Relaxed structures: Pna21 BeSiN2(010) on R-3c AlF3(01-12)

1 cell of BeSiN2(010) on 1 of AlF3(01-12), with [001] along [2-1-10]; the film is strained by +2.6% and +0.5% in the plane and −0.4% along its normal. The learned potential PET-MAD placed the film on the substrate, for up to three pairs of terminations. DFT then relaxed up to 6 Å on each side of the interface, with the rest of the substrate held and the rest of the film rigid, and the same atoms of each slab alone.

The interface (12 Al, 12 Be, 36 F, 24 N and 12 Si atoms), relaxed in r2SCAN+rVV10:
96
Lattice="4.7951 0 0 0 4.9969 0 0 0 50.4" pbc="T T F"
F 4.311 1.122 6.582
F 1.106 4.502 7.908
F 1.519 2.048 7.963
Al 0.034 0.986 8.164
Al 2.393 3.463 8.512
F 3.426 4.879 8.625
F 3.85 2.482 8.674
F 0.468 0.884 10.017
F 1.852 3.39 10.156
F 3.352 1.811 11.458
F 3.835 4.304 11.455
Al 0.007 0.793 11.777
Al 2.402 3.288 11.856
F 0.957 2.273 12.174
F 1.441 4.771 12.174
F 4.311 0.692 13.553
F 2.882 3.191 13.553
F 1.441 1.61 14.932
F 0.957 4.108 14.932
Al 0 0.593 15.282
Al 2.398 3.092 15.282
F 3.839 2.075 15.631
F 3.354 4.573 15.631
F 0.484 0.494 17.01
F 1.913 2.993 17.01
F 3.354 1.412 18.39
F 3.839 3.911 18.39
Al 0 0.395 18.739
Al 2.398 2.894 18.739
F 0.957 1.877 19.088
F 1.441 4.376 19.088
F 4.311 0.297 20.468
F 2.882 2.795 20.468
F 0.929 3.712 21.824
F 1.423 1.209 21.855
Al 4.78 0.193 22.228
Al 2.374 2.701 22.167
F 3.324 4.182 22.534
F 3.811 1.682 22.571
F 1.821 2.631 23.882
F 0.475 0.068 23.97
F 3.755 3.581 25.116
F 3.286 0.977 25.243
Al 2.376 2.491 25.537
Al 4.702 4.962 25.777
F 0.934 1.467 25.909
F 1.4 3.906 26.159
F 3.503 2.488 27.047
N 4.277 4.936 27.839
Si 3.485 1.362 28.281
N 1.813 1.33 28.39
Be 1.048 4.914 28.363
Be 3.559 3.928 29.499
Si 1.155 2.282 29.612
N 4.184 2.296 29.569
N 1.735 3.927 29.592
Be 3.556 1.48 31.028
Si 1.163 4.808 31.025
N 4.176 4.776 30.99
N 1.722 1.46 31.061
N 1.782 3.986 32.426
Si 3.554 3.962 32.423
Be 1.166 2.297 32.46
N 4.132 2.319 32.46
N 4.13 4.814 33.846
N 1.78 1.501 33.884
Si 3.552 1.46 33.869
Be 1.169 4.802 33.865
Si 1.153 2.317 35.29
N 4.178 2.278 35.275
N 1.731 3.959 35.316
Be 3.563 3.973 35.298
N 1.73 1.461 36.702
Be 3.564 1.474 36.72
Si 1.153 4.814 36.729
N 4.177 4.774 36.742
N 1.778 3.998 38.138
Be 1.169 2.302 38.155
N 4.128 2.317 38.173
Si 3.55 3.961 38.15
N 1.785 1.492 39.598
Si 3.552 1.46 39.587
Be 1.169 4.802 39.583
N 4.13 4.814 39.564
Si 1.156 2.312 40.997
N 4.185 2.282 40.981
N 1.728 3.963 41.019
Be 3.563 3.967 40.96
N 1.741 1.454 42.429
Be 3.584 1.438 42.52
Si 1.168 4.815 42.466
N 4.192 4.798 42.48
Be 1.03 2.441 43.649
Si 3.47 3.71 43.594
N 4.246 2.299 43.845
N 1.824 3.911 43.781

The strained slab of Pna21 BeSiN2(010) alone (12 Be, 24 N and 12 Si atoms), relaxed in r2SCAN+rVV10:
48
Lattice="4.7951 0 0 0 4.9969 0 0 0 28.8" pbc="T T F"
N 1.822 1.421 6.62
N 4.243 4.809 6.551
Be 1.029 4.94 6.739
Si 3.469 1.224 6.797
Si 1.167 2.324 7.933
N 4.188 2.313 7.919
Be 3.581 3.948 7.885
N 1.744 3.962 7.975
N 1.726 1.474 9.385
Be 3.561 1.476 9.431
Si 1.154 4.818 9.406
N 4.179 4.792 9.423
Be 1.167 2.311 10.826
N 4.13 2.325 10.843
N 1.78 3.998 10.81
Si 3.552 3.971 10.819
N 4.13 4.822 12.233
N 1.779 1.508 12.271
Si 3.551 1.468 12.256
Be 1.168 4.809 12.252
Si 1.153 2.325 13.677
N 4.177 2.285 13.662
N 1.73 3.966 13.702
Be 3.562 3.98 13.685
N 1.729 1.469 15.089
Be 3.563 1.482 15.107
Si 1.152 4.822 15.116
N 4.176 4.782 15.129
Be 1.168 2.309 16.542
N 1.777 4.005 16.525
Si 3.55 3.968 16.537
N 4.128 2.325 16.56
N 1.784 1.5 17.985
Si 3.551 1.468 17.974
Be 1.168 4.809 17.97
N 4.13 4.822 17.951
Be 3.562 3.974 19.347
Si 1.155 2.319 19.384
N 4.184 2.289 19.368
N 1.727 3.97 19.406
N 1.74 1.462 20.816
Be 3.583 1.446 20.907
Si 1.167 4.822 20.853
N 4.191 4.805 20.867
Be 1.029 2.449 22.036
Si 3.469 3.717 21.981
N 4.245 2.307 22.232
N 1.823 3.918 22.168

The interface (12 Al, 12 Be, 36 F, 24 N and 12 Si atoms), relaxed in r2SCAN+rVV10:
96
Lattice="4.7951 0 0 0 4.9969 0 0 0 51.2" pbc="T T F"
F 4.311 1.122 6.693
F 1.106 4.502 8.019
F 1.519 2.048 8.074
Al 0.034 0.986 8.275
Al 2.393 3.463 8.623
F 3.426 4.879 8.736
F 3.85 2.482 8.785
F 0.468 0.884 10.128
F 1.852 3.39 10.268
F 3.352 1.811 11.569
F 3.835 4.304 11.566
Al 0.007 0.793 11.888
Al 2.402 3.288 11.967
F 0.957 2.273 12.285
F 1.441 4.771 12.285
F 4.311 0.692 13.664
F 2.882 3.191 13.664
F 1.441 1.61 15.044
F 0.957 4.108 15.044
Al 0 0.593 15.393
Al 2.398 3.092 15.393
F 3.839 2.075 15.742
F 3.354 4.573 15.742
F 0.484 0.494 17.121
F 1.913 2.993 17.121
F 3.354 1.412 18.501
F 3.839 3.911 18.501
Al 0 0.395 18.85
Al 2.398 2.894 18.85
F 0.957 1.877 19.199
F 1.441 4.376 19.199
F 4.311 0.297 20.578
F 2.882 2.795 20.578
F 1.47 1.199 21.945
F 0.961 3.711 22.113
Al 0.002 0.224 22.348
Al 2.425 2.688 22.293
F 3.903 1.744 22.546
F 3.343 4.198 22.676
F 2.116 2.363 24.038
F 0.312 0.322 24.115
F 4.042 3.516 25.407
F 1.658 4.119 25.62
Al 2.545 2.568 25.723
F 3.514 1.067 25.909
Al 0.18 4.985 25.972
F 1.125 1.574 26.265
F 2.742 3.244 27.408
N 0.16 4.54 28.027
Si 3.332 4.403 28.482
Be 0.95 0.857 28.601
N 2.569 0.896 28.58
N 0.263 1.845 29.823
Si 3.273 1.824 29.831
Be 0.935 3.481 29.779
N 2.739 3.48 29.844
N 0.333 4.373 31.23
Si 0.91 1.028 31.258
N 2.679 1.052 31.29
Be 3.277 4.349 31.272
N 0.318 1.883 32.659
Be 3.28 1.867 32.69
Si 0.899 3.527 32.674
N 2.669 3.553 32.705
Be 0.885 1.041 34.111
N 2.718 1.027 34.128
N 0.27 4.343 34.088
Si 3.295 4.382 34.103
Si 3.295 1.882 35.542
Be 0.884 3.539 35.533
N 2.719 3.526 35.515
N 0.271 1.842 35.555
Si 0.898 1.028 36.963
N 2.671 1.066 36.951
N 0.32 4.382 36.986
Be 3.28 4.367 36.968
N 0.318 1.882 38.377
Be 3.28 1.87 38.396
Si 0.897 3.525 38.4
N 2.669 3.566 38.415
Be 0.885 1.041 39.829
N 2.718 1.025 39.841
N 0.27 4.343 39.806
Si 3.295 4.382 39.821
Si 3.295 1.885 41.24
Be 0.896 3.53 41.2
N 2.713 3.528 41.224
N 0.274 1.841 41.259
Si 0.896 1.038 42.701
N 2.666 1.081 42.676
N 0.297 4.416 42.732
Be 3.282 4.405 42.775
Be 3.395 2.104 43.877
Si 1.057 3.383 43.863
N 0.229 1.936 44.022
N 2.665 3.529 44.086

The strained slab of Pna21 BeSiN2(010) alone (12 Be, 24 N and 12 Si atoms), relaxed in r2SCAN+rVV10:
48
Lattice="4.7951 0 0 0 4.9969 0 0 0 28.8" pbc="T T F"
N 0.385 3.334 6.557
N 2.749 4.922 6.616
Si 3.571 3.469 6.766
Be 1.114 4.766 6.757
Si 3.41 0.822 7.94
N 2.81 2.444 7.909
Be 1.004 2.454 7.861
N 0.39 0.792 7.971
N 2.794 0.023 9.391
N 0.432 3.34 9.422
Be 3.411 3.338 9.434
Si 1.016 4.983 9.405
N 0.438 0.845 10.81
Be 3.404 0.83 10.823
Si 1.015 2.489 10.822
N 2.79 2.518 10.84
N 0.391 3.302 12.233
Si 3.416 3.341 12.248
Be 1.006 0 12.256
N 2.839 4.983 12.274
N 0.392 0.802 13.7
Si 3.416 0.841 13.687
Be 1.005 2.498 13.678
N 2.84 2.485 13.661
N 2.792 0.025 15.097
N 0.441 3.341 15.132
Be 3.401 3.326 15.114
Si 1.019 4.984 15.109
N 0.439 0.842 16.522
Be 3.401 0.829 16.541
Si 1.018 2.484 16.545
N 2.79 2.525 16.56
Be 1.006 0 17.974
N 0.391 3.302 17.951
Si 3.416 3.341 17.966
N 2.839 4.981 17.986
Be 1.017 2.489 19.345
N 0.395 0.8 19.404
Si 3.416 0.844 19.385
N 2.834 2.487 19.369
N 2.787 0.04 20.821
Si 1.017 4.994 20.846
N 0.418 3.375 20.877
Be 3.403 3.364 20.92
Be 3.516 1.063 22.022
Si 1.178 2.342 22.008
N 0.35 0.895 22.167
N 2.786 2.488 22.231
